Relaxed crystal structures

Zr2MoPd (P4/mmm), relaxed in r2SCAN+rVV10:
{"group": "P4/mmm", "cell": {"a": 3.342, "c": 6.566}, "sites": [["Zr", "2g", 0, 0, 0.2412], ["Mo", "1c", 0.5, 0.5, 0], ["Pd", "1d", 0.5, 0.5, 0.5]]}

Zr2MoPd (Fm-3m), relaxed in r2SCAN+rVV10:
{"group": "Fm-3m", "cell": {"a": 6.622}, "sites": [["Zr", "8c", 0.25, 0.25, 0.25], ["Mo", "4a", 0, 0, 0], ["Pd", "4b", 0.5, 0.5, 0.5]]}

Y2MoRu3 (R-3m), relaxed in r2SCAN+rVV10:
{"group": "R-3m", "cell": {"a": 5.586, "c": 11.997}, "sites": [["Y", "6c", 0, 0, 0.3722], ["Mo", "3a", 0, 0, 0], ["Ru", "9d", 0.5, 0, 0.5]]}

W5Mo3 (P4/mmm), relaxed in r2SCAN+rVV10:
{"group": "P4/mmm", "cell": {"a": 3.153, "c": 12.626}, "sites": [["W", "1a", 0, 0, 0], ["W", "2g", 0, 0, 0.2499], ["W", "2h", 0.5, 0.5, 0.3751], ["Mo", "1b", 0, 0, 0.5], ["Mo", "2h", 0.5, 0.5, 0.1247]]}

Mo8Cr (I4/mmm), relaxed in r2SCAN+rVV10:
{"group": "I4/mmm", "cell": {"a": 9.351, "c": 3.12}, "sites": [["Mo", "8h", 0.3351, 0.3351, 0], ["Mo", "8i", 0.3311, 0, 0], ["Cr", "2a", 0, 0, 0]]}

W3Mo (Fm-3m), relaxed in r2SCAN+rVV10:
{"group": "Fm-3m", "cell": {"a": 6.314}, "sites": [["W", "4a", 0, 0, 0], ["W", "8c", 0.25, 0.25, 0.25], ["Mo", "4b", 0.5, 0.5, 0.5]]}
